Relaxed point defects in SrSn2Se5 (Cmcm)

Each is one defect in a periodic cell, named by the atoms that it adds and removes. Nearby atoms may have rearranged, and its site needn't be the most stable one. Unless it was free, the lattice is the bulk crystal's, which may come from another functional.

One Se vacancy (Se49Sn20Sr10, charge +2), relaxed in r2SCAN+rVV10:
79
Lattice="-9.7555 -6.5928 0 9.7555 -6.5928 0 0 0 16.3407" pbc="T T T"
Se -3.915 -4.525 1.046
Se 3.924 -4.523 1.043
Se -1.915 -11.142 1.058
Se 1.922 -11.141 1.061
Sn -3.814 -9.311 1.64
Sn 0.003 -9.294 1.628
Sn 3.823 -9.31 1.635
Sn -2.174 -2.608 1.732
Sn 2.184 -2.608 1.735
Se -5.771 -7.389 1.923
Se -1.905 -7.426 1.933
Se 1.91 -7.428 1.935
Se 5.78 -7.389 1.925
Se 0.004 -1.027 1.907
Se -1.878 -3.879 3.994
Se 1.882 -3.879 3.997
Se -3.949 -10.366 4.076
Se 3.952 -10.362 4.072
Se 0.003 -10.345 4.091
Sr -3.885 -6.215 4.146
Sr 3.887 -6.217 4.144
Sr -7.798 -6.128 4.083
Sr 7.801 -6.127 4.083
Sr 0.001 -6.359 4.187
Se -5.872 -7.482 6.2
Se 5.878 -7.48 6.201
Se 0.002 -0.902 6.168
Se -1.964 -7.48 6.295
Se 1.967 -7.477 6.296
Sn -3.908 -9.313 6.546
Sn 3.912 -9.311 6.546
Sn -1.954 -2.721 6.489
Sn 1.957 -2.721 6.49
Sn 0.001 -9.325 6.575
Se -1.954 -11.124 7.134
Se 1.958 -11.122 7.135
Se -3.899 -4.527 7.105
Se 0.003 -4.54 7.062
Se 3.902 -4.529 7.105
Se -3.913 -8.665 9.215
Se 0.005 -8.664 9.23
Se 3.922 -8.663 9.214
Se -1.925 -2.088 9.155
Se 1.935 -2.089 9.156
Sn 0.005 -3.92 9.725
Sn -1.957 -10.471 9.794
Sn 1.967 -10.47 9.796
Sn -3.882 -3.861 9.821
Sn 3.891 -3.862 9.82
Se 0.005 -12.302 10.073
Se -5.816 -5.709 10.092
Se -1.944 -5.708 10.122
Se 1.951 -5.709 10.122
Se 5.826 -5.71 10.09
Se 0.004 -2.652 12.144
Sr 0.005 -7.096 12.224
Sr -7.782 -6.872 12.214
Sr 7.794 -6.868 12.215
Se -1.987 -9.429 12.264
Se 2.001 -9.427 12.267
Sr -3.889 -6.991 12.265
Sr 3.902 -6.986 12.265
Se -3.844 -2.753 12.285
Se 3.854 -2.756 12.283
Se 0.009 -12.356 14.41
Se -5.837 -5.737 14.428
Se -1.883 -5.701 14.435
Se 1.89 -5.704 14.438
Se 5.849 -5.741 14.432
Sn 0.005 -3.848 14.388
Sn -1.93 -10.507 14.71
Sn 1.944 -10.503 14.712
Sn -3.901 -3.876 14.706
Sn 3.912 -3.881 14.703
Se -3.867 -8.684 15.331
Se 0.004 -8.691 15.296
Se 3.877 -8.675 15.326
Se -1.88 -2.162 15.412
Se 1.896 -2.167 15.413

One Se vacancy (Se49Sn20Sr10, charge -2), loosely relaxed in r2SCAN+rVV10:
79
Lattice="-9.7555 -6.5928 0 9.7555 -6.5928 0 0 0 16.3407" pbc="T T T"
Se -0.011 -4.403 0.965
Se -1.976 -11.185 1.072
Se 1.973 -11.177 1.067
Se -3.681 -4.223 1.071
Se 3.67 -4.228 1.082
Sn -1.789 -2.296 1.552
Sn 1.768 -2.304 1.557
Sn -0.003 -9.379 1.712
Sn -3.945 -9.264 1.707
Sn 3.945 -9.254 1.699
Se 5.511 -7.188 1.936
Se -1.898 -7.538 2.005
Se 1.898 -7.539 2
Se -5.509 -7.206 1.953
Sr -7.697 -6.382 3.956
Sr 7.705 -6.381 3.953
Sr 0.003 -6.096 4.047
Se 0.006 -10.638 4.096
Se -3.848 -10.478 4.12
Se 3.861 -10.475 4.112
Se -1.979 -3.768 4.082
Se 1.991 -3.767 4.086
Sr -3.818 -6.167 4.206
Sr 3.822 -6.168 4.203
Se 0.001 -0.936 6.076
Se -1.883 -7.589 6.202
Se 1.888 -7.59 6.199
Se -5.836 -7.536 6.229
Se 5.841 -7.538 6.221
Sn 0 -9.477 6.511
Sn -3.891 -9.37 6.532
Sn 3.892 -9.373 6.525
Sn -1.947 -2.807 6.484
Sn 1.949 -2.805 6.488
Se -1.975 -11.206 7.201
Se 1.975 -11.207 7.196
Se -3.911 -4.587 7.173
Se 0.002 -4.594 7.151
Se 3.912 -4.584 7.179
Se -1.931 -2.09 9.147
Se -3.908 -8.674 9.193
Se 0.003 -8.694 9.192
Se 3.916 -8.676 9.188
Se 1.935 -2.091 9.151
Sn -1.949 -10.466 9.844
Sn 1.957 -10.466 9.841
Sn -3.891 -3.885 9.804
Sn 0.001 -3.903 9.772
Sn 3.898 -3.883 9.809
Se -1.961 -5.745 10.117
Se 1.963 -5.744 10.118
Se 0.003 -12.31 10.165
Se -5.856 -5.721 10.16
Se 5.86 -5.721 10.161
Se -3.939 -2.794 12.221
Se 0.001 -2.828 12.18
Se 3.941 -2.799 12.228
Se -1.936 -9.376 12.282
Se 1.938 -9.373 12.276
Sr -7.795 -7.027 12.26
Sr -3.892 -6.979 12.28
Sr 0.001 -6.961 12.275
Sr 3.895 -6.975 12.28
Sr 7.801 -7.024 12.256
Se 0.001 -12.325 14.407
Se -5.806 -5.694 14.425
Se -1.949 -5.68 14.363
Se 1.942 -5.687 14.369
Se 5.808 -5.699 14.429
Sn -1.958 -10.491 14.745
Sn 1.959 -10.489 14.739
Sn -3.878 -3.821 14.729
Sn 0.002 -3.838 14.702
Sn 3.877 -3.832 14.739
Se -1.945 -1.953 15.078
Se 1.951 -1.959 15.084
Se -3.866 -8.671 15.327
Se 3.862 -8.661 15.316
Se 0.001 -8.706 15.359

One Se vacancy (Se49Sn20Sr10, charge +1, atomic moments summing to 0.6 μB), relaxed in r2SCAN+rVV10:
79
Lattice="-9.7555 -6.5928 0 9.7555 -6.5928 0 0 0 16.3407" pbc="T T T"
Se -1.908 -11.14 1.062
Se 1.907 -11.138 1.063
Se -3.959 -4.531 1.055
Se 3.959 -4.53 1.053
Sn -3.801 -9.287 1.63
Sn -0.001 -9.259 1.622
Sn 3.803 -9.289 1.632
Sn -2.192 -2.608 1.722
Sn 2.197 -2.605 1.721
Se -5.77 -7.368 1.939
Se -1.897 -7.374 1.938
Se 1.904 -7.379 1.942
Se 5.777 -7.373 1.942
Se 0.004 -1.023 1.92
Se -1.87 -3.875 3.996
Se 1.883 -3.874 3.998
Se -3.945 -10.35 4.086
Se 0.004 -10.319 4.103
Se 3.955 -10.348 4.086
Sr -7.803 -6.11 4.079
Sr 7.809 -6.112 4.077
Sr 0.004 -6.356 4.199
Sr -3.882 -6.204 4.152
Sr 3.888 -6.207 4.152
Se -5.877 -7.481 6.198
Se 5.885 -7.477 6.199
Se 0.003 -0.896 6.162
Se -1.967 -7.473 6.307
Se 1.972 -7.473 6.309
Sn -3.906 -9.317 6.547
Sn 3.911 -9.314 6.549
Sn -1.951 -2.724 6.481
Sn 1.954 -2.725 6.48
Sn 0.001 -9.325 6.582
Se -1.95 -11.127 7.147
Se 1.954 -11.124 7.147
Se -3.902 -4.53 7.113
Se 0 -4.548 7.063
Se 3.906 -4.531 7.115
Se -1.928 -2.083 9.147
Se 1.937 -2.082 9.147
Se -3.914 -8.667 9.216
Se 0.005 -8.667 9.235
Se 3.921 -8.664 9.216
Sn 0.005 -3.907 9.726
Sn -1.959 -10.477 9.799
Sn 1.969 -10.477 9.8
Sn -3.878 -3.858 9.822
Sn 3.885 -3.861 9.821
Se 0.005 -12.31 10.082
Se -5.815 -5.713 10.093
Se -1.939 -5.706 10.12
Se 1.946 -5.71 10.121
Se 5.824 -5.713 10.092
Se 0.005 -2.668 12.141
Sr 0.005 -7.108 12.218
Sr -7.781 -6.886 12.215
Sr 7.793 -6.883 12.217
Se -1.988 -9.442 12.262
Se 2.002 -9.439 12.261
Sr -3.893 -7.004 12.256
Sr 3.906 -7 12.259
Se -3.838 -2.763 12.27
Se 3.849 -2.767 12.271
Se 0.007 -12.361 14.404
Se -5.839 -5.763 14.417
Se 5.849 -5.76 14.42
Se -1.888 -5.747 14.406
Se 1.894 -5.746 14.411
Sn 0.005 -3.874 14.401
Sn -1.941 -10.518 14.72
Sn 1.959 -10.517 14.719
Sn -3.886 -3.896 14.708
Sn 3.895 -3.895 14.71
Se -3.874 -8.678 15.309
Se 0.009 -8.698 15.274
Se 3.887 -8.674 15.314
Se -1.875 -2.152 15.414
Se 1.89 -2.149 15.408

One Se vacancy (Se49Sn20Sr10, charge -1, atomic moments summing to 0.6 μB), loosely relaxed in r2SCAN+rVV10:
79
Lattice="-9.7555 -6.5928 0 9.7555 -6.5928 0 0 0 16.3407" pbc="T T T"
Se -1.925 -11.195 1.049
Se 0.03 -4.443 0.989
Se 3.836 -4.422 1.009
Se 1.973 -11.175 1.069
Se -3.674 -4.246 1.104
Sn 1.99 -2.611 1.539
Sn -1.76 -2.313 1.631
Sn 0.011 -9.365 1.686
Sn -3.879 -9.321 1.653
Sn 3.941 -9.267 1.717
Se -5.666 -7.348 1.899
Se -1.926 -7.519 1.959
Se 1.898 -7.529 2.003
Se 5.551 -7.24 1.989
Sr -7.759 -6.308 4.001
Sr 7.66 -6.304 4.017
Se -0.053 -10.567 4.092
Se 3.835 -10.468 4.121
Se -3.935 -10.423 4.101
Sr -3.877 -6.202 4.131
Sr -0.04 -6.117 4.056
Se -2.042 -3.803 4.102
Se 1.899 -3.741 4.086
Sr 3.795 -6.156 4.202
Se -0.032 -0.915 6.082
Se 1.885 -7.562 6.212
Se -5.854 -7.492 6.219
Se -1.917 -7.549 6.198
Se 5.817 -7.524 6.244
Sn -0.011 -9.431 6.521
Sn 3.883 -9.361 6.54
Sn -3.9 -9.335 6.544
Sn -1.972 -2.802 6.491
Sn 1.942 -2.737 6.519
Se 0.013 -4.552 7.148
Se 3.895 -4.547 7.149
Se -1.984 -11.177 7.172
Se 1.957 -11.189 7.174
Se -3.923 -4.581 7.179
Se -3.908 -8.656 9.2
Se -0.006 -8.679 9.199
Se 3.899 -8.672 9.205
Se -1.938 -2.076 9.159
Se 1.937 -2.067 9.172
Sn -1.952 -10.462 9.834
Sn 1.945 -10.468 9.831
Sn -3.896 -3.878 9.803
Sn -0.001 -3.882 9.785
Sn 3.901 -3.874 9.8
Se -0.009 -12.31 10.146
Se -5.86 -5.715 10.146
Se -1.946 -5.73 10.114
Se 1.968 -5.719 10.111
Se 5.853 -5.709 10.143
Se -3.925 -2.817 12.238
Se 0.031 -2.806 12.201
Se 3.942 -2.753 12.219
Se -1.949 -9.36 12.268
Se 1.933 -9.389 12.277
Sr -7.791 -6.978 12.269
Sr 0.011 -6.965 12.265
Sr 3.903 -7.011 12.257
Sr 7.806 -7.041 12.25
Sr -3.882 -6.933 12.272
Se 0.017 -12.329 14.411
Se -1.924 -5.692 14.397
Se 1.969 -5.676 14.357
Se 5.844 -5.709 14.383
Se -5.789 -5.705 14.453
Sn -1.927 -10.494 14.706
Sn 1.983 -10.494 14.739
Sn 0.002 -3.838 14.697
Sn 3.918 -3.845 14.66
Sn -3.86 -3.829 14.756
Se -1.932 -1.97 15.133
Se 1.967 -1.99 15.163
Se -3.847 -8.679 15.311
Se 0.022 -8.705 15.349
Se 3.883 -8.671 15.342

One Sr vacancy (Se50Sn20Sr9, charge -2), relaxed in r2SCAN+rVV10:
79
Lattice="-9.7555 -6.5928 0 9.7555 -6.5928 0 0 0 16.3407" pbc="T T T"
Se -1.94 -11.153 1.009
Se 1.942 -11.154 1.011
Se -3.904 -4.512 1.031
Se 0.003 -4.527 1.004
Se 3.909 -4.514 1.027
Sn -3.86 -9.324 1.655
Sn 0.002 -9.324 1.707
Sn 3.862 -9.324 1.655
Sn -1.953 -2.714 1.684
Sn 1.96 -2.716 1.684
Se 0.003 -0.85 1.915
Se -5.812 -7.486 1.971
Se -1.941 -7.54 1.964
Se 1.944 -7.54 1.966
Se 5.817 -7.488 1.97
Se -3.963 -10.477 4.084
Se 0 -10.519 4.086
Se 3.963 -10.476 4.083
Sr -7.764 -6.266 4.083
Sr 7.763 -6.268 4.083
Sr -3.706 -6.173 4.083
Sr 3.705 -6.172 4.084
Se -1.778 -3.824 4.081
Se 1.772 -3.827 4.081
Se -5.812 -7.49 6.194
Se -1.942 -7.539 6.201
Se 1.945 -7.542 6.202
Se 5.816 -7.486 6.197
Se 0.001 -0.853 6.251
Sn -3.858 -9.325 6.513
Sn 0 -9.324 6.464
Sn 3.864 -9.324 6.513
Sn -1.958 -2.715 6.478
Sn 1.958 -2.717 6.477
Se -3.905 -4.515 7.139
Se 3.908 -4.514 7.135
Se -1.94 -11.157 7.157
Se 1.943 -11.153 7.156
Se -0.002 -4.526 7.16
Se -3.909 -8.655 9.207
Se 0.004 -8.654 9.19
Se 3.916 -8.655 9.208
Se -1.964 -2.032 9.186
Se 1.974 -2.03 9.185
Sn -1.945 -10.446 9.796
Sn 1.952 -10.446 9.796
Sn -3.891 -3.85 9.802
Sn 0.006 -3.828 9.756
Sn 3.899 -3.85 9.801
Se 0.002 -12.29 10.144
Se -5.846 -5.692 10.135
Se -1.948 -5.683 10.134
Se 1.955 -5.685 10.134
Se 5.851 -5.691 10.135
Se -1.946 -9.365 12.252
Se 1.948 -9.366 12.253
Sr -7.8 -6.975 12.253
Sr -3.897 -6.977 12.254
Sr 0.003 -6.964 12.255
Sr 3.904 -6.979 12.254
Sr 7.805 -6.976 12.253
Se -3.901 -2.77 12.255
Se 0.002 -2.775 12.253
Se 3.903 -2.768 12.252
Se 0.004 -12.291 14.365
Se -5.845 -5.693 14.372
Se -1.948 -5.681 14.373
Se 1.954 -5.683 14.372
Se 5.852 -5.69 14.372
Sn -1.942 -10.447 14.709
Sn 1.954 -10.447 14.711
Sn -3.892 -3.849 14.707
Sn 0.005 -3.825 14.749
Sn 3.9 -3.849 14.703
Se -3.906 -8.658 15.3
Se 0.007 -8.655 15.321
Se 3.915 -8.654 15.301
Se -1.967 -2.029 15.318
Se 1.975 -2.029 15.319

One Sr vacancy (Se50Sn20Sr9, charge -1, atomic moments summing to 0.6 μB), relaxed in r2SCAN+rVV10:
79
Lattice="-9.7555 -6.5928 0 9.7555 -6.5928 0 0 0 16.3407" pbc="T T T"
Se -1.951 -11.167 1.016
Se 1.953 -11.163 1.018
Se -0.002 -4.514 0.974
Se -3.871 -4.514 1.058
Se 3.875 -4.514 1.058
Sn -3.866 -9.333 1.648
Sn 3.871 -9.332 1.646
Sn -1.936 -2.67 1.605
Sn 1.937 -2.675 1.606
Sn -0.001 -9.34 1.692
Se 0.003 -0.813 1.886
Se -1.942 -7.554 1.956
Se 1.944 -7.558 1.957
Se -5.819 -7.493 1.99
Se 5.823 -7.488 1.988
Se 0.002 -10.503 4.084
Sr -7.741 -6.223 4.083
Sr -3.643 -6.186 4.083
Sr 3.645 -6.185 4.083
Sr 7.745 -6.226 4.083
Se -5.689 -3.868 4.083
Se 5.695 -3.871 4.083
Se -1.552 -3.773 4.083
Se 1.548 -3.777 4.083
Se -1.942 -7.555 6.209
Se 1.944 -7.557 6.209
Se -5.819 -7.494 6.176
Se 5.824 -7.49 6.179
Se 0.004 -0.814 6.279
Sn -3.866 -9.334 6.519
Sn 0 -9.34 6.476
Sn 3.871 -9.333 6.521
Sn -1.935 -2.671 6.561
Sn 1.937 -2.676 6.559
Se -1.95 -11.168 7.149
Se 1.953 -11.164 7.149
Se -3.871 -4.514 7.109
Se 3.874 -4.515 7.107
Se -0.002 -4.515 7.192
Se -3.913 -8.672 9.202
Se 0.005 -8.663 9.192
Se 3.919 -8.669 9.203
Se -1.965 -2.025 9.226
Se 1.974 -2.023 9.224
Sn -1.942 -10.458 9.794
Sn 1.951 -10.458 9.795
Sn -3.889 -3.86 9.809
Sn 3.895 -3.861 9.809
Sn 0.006 -3.835 9.793
Se 0.003 -12.306 10.129
Se -5.833 -5.7 10.113
Se -1.944 -5.688 10.137
Se 1.949 -5.693 10.136
Se 5.838 -5.698 10.112
Se -1.958 -9.385 12.253
Se 1.96 -9.385 12.253
Sr -3.898 -6.991 12.254
Sr 0.003 -6.998 12.253
Sr 3.906 -6.992 12.253
Sr -7.793 -6.949 12.253
Sr 7.799 -6.949 12.254
Se -3.888 -2.773 12.254
Se 0.002 -2.753 12.253
Se 3.892 -2.773 12.253
Se 0.003 -12.307 14.378
Se -5.833 -5.7 14.394
Se -1.944 -5.688 14.37
Se 1.949 -5.693 14.37
Se 5.838 -5.697 14.395
Sn -1.941 -10.458 14.713
Sn 1.951 -10.459 14.712
Sn -3.889 -3.86 14.699
Sn 3.894 -3.86 14.697
Sn 0.007 -3.834 14.713
Se -3.913 -8.674 15.305
Se 0.006 -8.663 15.317
Se 3.918 -8.669 15.304
Se -1.965 -2.025 15.281
Se 1.974 -2.022 15.283

One Sn vacancy (Se50Sn19Sr10, charge -4), relaxed in r2SCAN+rVV10:
79
Lattice="-9.7555 -6.5928 0 9.7555 -6.5928 0 0 0 16.3407" pbc="T T T"
Se -0.002 -4.586 0.99
Se -4.054 -4.451 1.024
Se 4.051 -4.453 1.022
Se -1.927 -10.992 1.092
Se 1.924 -10.993 1.093
Sn -3.78 -9.201 1.612
Sn 3.775 -9.203 1.613
Sn -1.977 -2.816 1.725
Sn 1.974 -2.818 1.723
Se -2.221 -7.214 1.894
Se 2.221 -7.211 1.894
Se -5.954 -7.532 2.023
Se 5.952 -7.53 2.023
Se 0.001 -0.993 2.011
Sr 0.001 -6.873 3.827
Se -0.002 -10.164 4.016
Sr -7.847 -6.012 3.979
Sr 7.846 -6.016 3.979
Se -3.989 -10.378 4.094
Se 3.989 -10.375 4.097
Sr -3.956 -6.254 4.136
Sr 3.953 -6.259 4.14
Se -1.83 -4.059 4.104
Se 1.834 -4.061 4.101
Se 0.001 -0.961 6.107
Se -5.934 -7.552 6.166
Se 5.937 -7.549 6.168
Se -1.974 -7.514 6.257
Se 1.972 -7.516 6.262
Sn -1.93 -2.823 6.45
Sn 1.929 -2.823 6.447
Sn -0.002 -9.466 6.483
Sn -3.9 -9.339 6.518
Sn 3.901 -9.339 6.521
Se -1.984 -11.198 7.173
Se 1.983 -11.196 7.173
Se -3.923 -4.572 7.164
Se -0.001 -4.598 7.216
Se 3.921 -4.571 7.163
Se 0.003 -8.685 9.144
Se -1.954 -2.059 9.146
Se 1.958 -2.062 9.144
Se -3.912 -8.659 9.181
Se 3.913 -8.658 9.182
Sn -1.956 -10.463 9.798
Sn 1.96 -10.464 9.8
Sn -3.881 -3.857 9.818
Sn 3.885 -3.859 9.818
Sn 0.001 -3.823 9.834
Se 0 -12.333 10.1
Se -5.807 -5.717 10.139
Se 5.809 -5.718 10.137
Se -1.926 -5.688 10.198
Se 1.926 -5.689 10.196
Se -1.991 -9.473 12.229
Se 1.985 -9.474 12.229
Se -3.834 -2.732 12.236
Se 3.831 -2.732 12.236
Sr 0.001 -7.132 12.33
Sr -3.889 -7.025 12.291
Sr 3.889 -7.026 12.293
Sr -7.803 -6.856 12.288
Sr 7.803 -6.855 12.288
Se -0.001 -2.667 12.253
Se 5.852 -5.654 14.35
Se -0.001 -12.305 14.438
Se -5.852 -5.658 14.352
Se -1.953 -5.639 14.354
Se 1.954 -5.641 14.354
Sn -3.933 -3.82 14.715
Sn 0.003 -3.809 14.698
Sn 3.937 -3.818 14.715
Sn -1.879 -10.402 14.892
Sn 1.888 -10.408 14.89
Se -3.888 -8.583 15.21
Se 0.007 -8.557 15.189
Se 3.893 -8.586 15.214
Se -1.964 -2.051 15.357
Se 1.966 -2.048 15.357

One Sn vacancy (Se50Sn19Sr10, charge -2, atomic moments summing to 1.3 μB), relaxed in r2SCAN+rVV10:
79
Lattice="-9.7555 -6.5928 0 9.7555 -6.5928 0 0 0 16.3407" pbc="T T T"
Se 0.002 -4.588 1.037
Se -1.979 -10.979 1.106
Se 1.987 -11.016 1.101
Se -3.92 -4.515 1.085
Se 3.923 -4.495 1.078
Sn -3.912 -9.22 1.599
Sn 3.897 -9.232 1.613
Sn -1.921 -2.76 1.724
Sn 1.915 -2.753 1.718
Se -2.211 -7.296 1.786
Se 2.205 -7.308 1.796
Se -6.012 -7.434 1.949
Se 6.002 -7.449 1.953
Se -0.006 -0.903 2.002
Sr -0.001 -6.742 3.806
Se -0.005 -10.113 3.99
Se -4 -10.317 4.089
Se 3.994 -10.327 4.097
Sr -3.944 -6.218 4.101
Sr 3.939 -6.215 4.094
Sr -7.862 -5.971 4.08
Sr 7.849 -5.969 4.073
Se -1.847 -3.974 4.101
Se 1.844 -3.968 4.096
Se -5.92 -7.503 6.177
Se -1.96 -7.468 6.234
Se 1.959 -7.466 6.235
Se 5.918 -7.502 6.175
Se -0.002 -0.918 6.163
Sn 0 -9.41 6.461
Sn -3.9 -9.282 6.535
Sn 3.897 -9.279 6.539
Sn -1.935 -2.772 6.487
Sn 1.932 -2.773 6.485
Se -1.982 -11.148 7.142
Se 1.98 -11.148 7.145
Se -3.925 -4.53 7.147
Se 3.922 -4.534 7.143
Se -0.002 -4.563 7.199
Se -3.902 -8.661 9.209
Se 0.003 -8.688 9.161
Se 3.905 -8.658 9.211
Se -1.958 -2.064 9.184
Se 1.963 -2.063 9.182
Sn -1.951 -10.477 9.792
Sn 1.956 -10.478 9.793
Sn -3.883 -3.876 9.813
Sn 0.004 -3.851 9.831
Sn 3.886 -3.879 9.809
Se 0.001 -12.337 10.096
Se -5.823 -5.723 10.125
Se 5.826 -5.723 10.127
Se -1.931 -5.706 10.174
Se 1.933 -5.709 10.175
Se -1.991 -9.469 12.236
Se 1.994 -9.466 12.235
Se 3.847 -2.782 12.249
Sr 0.003 -7.145 12.308
Sr -3.902 -7.034 12.262
Sr 3.908 -7.033 12.267
Sr -7.804 -6.922 12.271
Sr 7.807 -6.919 12.275
Se -3.845 -2.783 12.255
Se -0.001 -2.74 12.271
Se -5.867 -5.7 14.405
Se -1.942 -5.735 14.383
Se 1.954 -5.732 14.383
Se 5.87 -5.695 14.409
Se -0.001 -12.334 14.454
Sn -3.894 -3.901 14.703
Sn 0.006 -3.889 14.704
Sn 3.904 -3.891 14.699
Sn -1.89 -10.428 14.809
Sn 1.897 -10.433 14.8
Se -3.947 -8.654 15.241
Se 3.954 -8.671 15.253
Se 0.009 -8.626 15.273
Se 1.945 -2.104 15.349
Se -1.938 -2.113 15.353

One Sn vacancy (Se50Sn19Sr10, charge -3, atomic moments summing to 0.6 μB), relaxed in r2SCAN+rVV10:
79
Lattice="-9.7555 -6.5928 0 9.7555 -6.5928 0 0 0 16.3407" pbc="T T T"
Se -0.002 -4.583 1.01
Se -1.905 -11.003 1.088
Se 1.904 -11.013 1.086
Se -4.028 -4.478 1.054
Se 4.028 -4.477 1.051
Sn -3.803 -9.212 1.615
Sn 3.796 -9.218 1.614
Sn -1.966 -2.798 1.728
Sn 1.962 -2.799 1.727
Se -2.206 -7.241 1.834
Se 2.206 -7.241 1.836
Se -5.972 -7.491 1.99
Se 5.968 -7.492 1.993
Se -0.001 -0.975 2.01
Sr -0.001 -6.825 3.818
Se -0.001 -10.17 3.994
Sr -7.852 -6.027 4.027
Sr 7.849 -6.028 4.026
Se -3.982 -10.37 4.09
Se 3.98 -10.368 4.092
Sr 3.946 -6.251 4.114
Sr -3.947 -6.245 4.109
Se -1.836 -4.033 4.101
Se 1.838 -4.034 4.1
Se 0.001 -0.961 6.135
Se -5.925 -7.548 6.165
Se -1.971 -7.509 6.239
Se 1.969 -7.511 6.241
Se 5.927 -7.545 6.169
Sn -0.001 -9.452 6.465
Sn -3.9 -9.331 6.524
Sn 3.9 -9.33 6.527
Sn -1.933 -2.819 6.468
Sn 1.932 -2.819 6.467
Se -1.98 -11.188 7.159
Se 1.979 -11.186 7.16
Se -3.924 -4.57 7.159
Se -0.001 -4.598 7.209
Se 3.923 -4.572 7.156
Se 0.001 -8.688 9.137
Se -3.905 -8.655 9.187
Se 3.908 -8.655 9.188
Se -1.956 -2.057 9.159
Se 1.96 -2.057 9.158
Sn -1.954 -10.464 9.792
Sn 1.958 -10.464 9.793
Sn -3.883 -3.856 9.816
Sn 3.887 -3.857 9.814
Sn 0.002 -3.83 9.831
Se 0 -12.327 10.101
Se -5.814 -5.711 10.143
Se 5.815 -5.712 10.143
Se -1.932 -5.687 10.196
Se 1.933 -5.688 10.196
Se -1.991 -9.456 12.226
Se 1.988 -9.456 12.225
Se -3.84 -2.744 12.247
Se 3.838 -2.744 12.245
Sr 0.001 -7.123 12.325
Sr -3.898 -7.016 12.29
Sr 3.901 -7.015 12.294
Sr -7.803 -6.874 12.284
Sr 7.804 -6.874 12.285
Se -0.001 -2.69 12.263
Se -0.001 -12.294 14.432
Se -5.869 -5.662 14.389
Se -1.956 -5.666 14.372
Se 1.958 -5.665 14.371
Se 5.87 -5.659 14.392
Sn -3.922 -3.84 14.714
Sn 0.002 -3.83 14.704
Sn 3.926 -3.837 14.713
Sn -1.88 -10.388 14.839
Sn 1.887 -10.394 14.836
Se -3.911 -8.603 15.236
Se 0.005 -8.558 15.211
Se 3.916 -8.606 15.237
Se -1.957 -2.067 15.368
Se 1.959 -2.065 15.368

One Sn vacancy (Se50Sn19Sr10, charge -1, atomic moments summing to 2 μB), relaxed in r2SCAN+rVV10:
79
Lattice="-9.7555 -6.5928 0 9.7555 -6.5928 0 0 0 16.3407" pbc="T T T"
Se 0.013 -4.579 1.039
Se -1.99 -10.954 1.138
Se 1.988 -11.009 1.134
Se -3.886 -4.555 1.093
Se 3.911 -4.517 1.091
Sn -3.917 -9.175 1.59
Sn 3.903 -9.22 1.626
Sn -1.909 -2.758 1.713
Sn 1.915 -2.737 1.696
Se 2.198 -7.28 1.796
Se -2.219 -7.215 1.774
Se 5.985 -7.469 1.943
Se -6.002 -7.423 1.938
Se -0.004 -0.881 1.972
Sr 0 -6.629 3.822
Se -0.009 -10.03 3.933
Se -3.924 -10.277 4.078
Se 3.916 -10.302 4.102
Sr -3.957 -6.167 4.124
Sr 3.95 -6.165 4.099
Sr -7.874 -6.01 4.083
Sr 7.854 -6.01 4.064
Se -1.859 -3.925 4.111
Se 1.864 -3.911 4.096
Se -5.917 -7.477 6.185
Se 5.913 -7.47 6.183
Se -1.958 -7.44 6.231
Se 1.954 -7.441 6.229
Se -0.004 -0.891 6.187
Sn -0.004 -9.367 6.459
Sn -3.901 -9.254 6.544
Sn -1.941 -2.743 6.512
Sn 1.933 -2.747 6.505
Sn 3.899 -9.246 6.554
Se -1.977 -11.123 7.116
Se 1.974 -11.117 7.121
Se -3.928 -4.51 7.136
Se 3.922 -4.517 7.125
Se -0.004 -4.541 7.181
Se -3.9 -8.676 9.217
Se -0.001 -8.7 9.174
Se 3.901 -8.67 9.226
Se -1.962 -2.069 9.204
Se 1.967 -2.075 9.198
Sn -1.949 -10.496 9.796
Sn 1.949 -10.494 9.8
Sn -3.883 -3.895 9.817
Sn 0.002 -3.868 9.826
Sn 3.889 -3.901 9.807
Se 0.003 -12.351 10.083
Se -5.829 -5.736 10.109
Se 5.832 -5.742 10.104
Se -1.932 -5.723 10.158
Se 1.933 -5.725 10.156
Se -1.991 -9.489 12.247
Sr -3.903 -7.055 12.249
Se 2 -9.484 12.25
Sr 0.005 -7.171 12.294
Sr -7.806 -6.951 12.266
Sr 3.912 -7.047 12.257
Sr 7.81 -6.943 12.269
Se -3.848 -2.805 12.258
Se -0.001 -2.768 12.271
Se 3.85 -2.812 12.251
Se -1.939 -5.772 14.38
Se 1.955 -5.767 14.382
Se -5.877 -5.734 14.413
Se 5.878 -5.726 14.424
Se -0.001 -12.36 14.474
Sn -3.894 -3.95 14.69
Sn 0.005 -3.923 14.693
Sn 3.905 -3.936 14.693
Sn -1.884 -10.455 14.815
Sn 1.892 -10.462 14.81
Se -3.953 -8.684 15.243
Se 3.968 -8.711 15.277
Se 0.009 -8.647 15.282
Se 1.949 -2.136 15.334
Se -1.948 -2.154 15.353
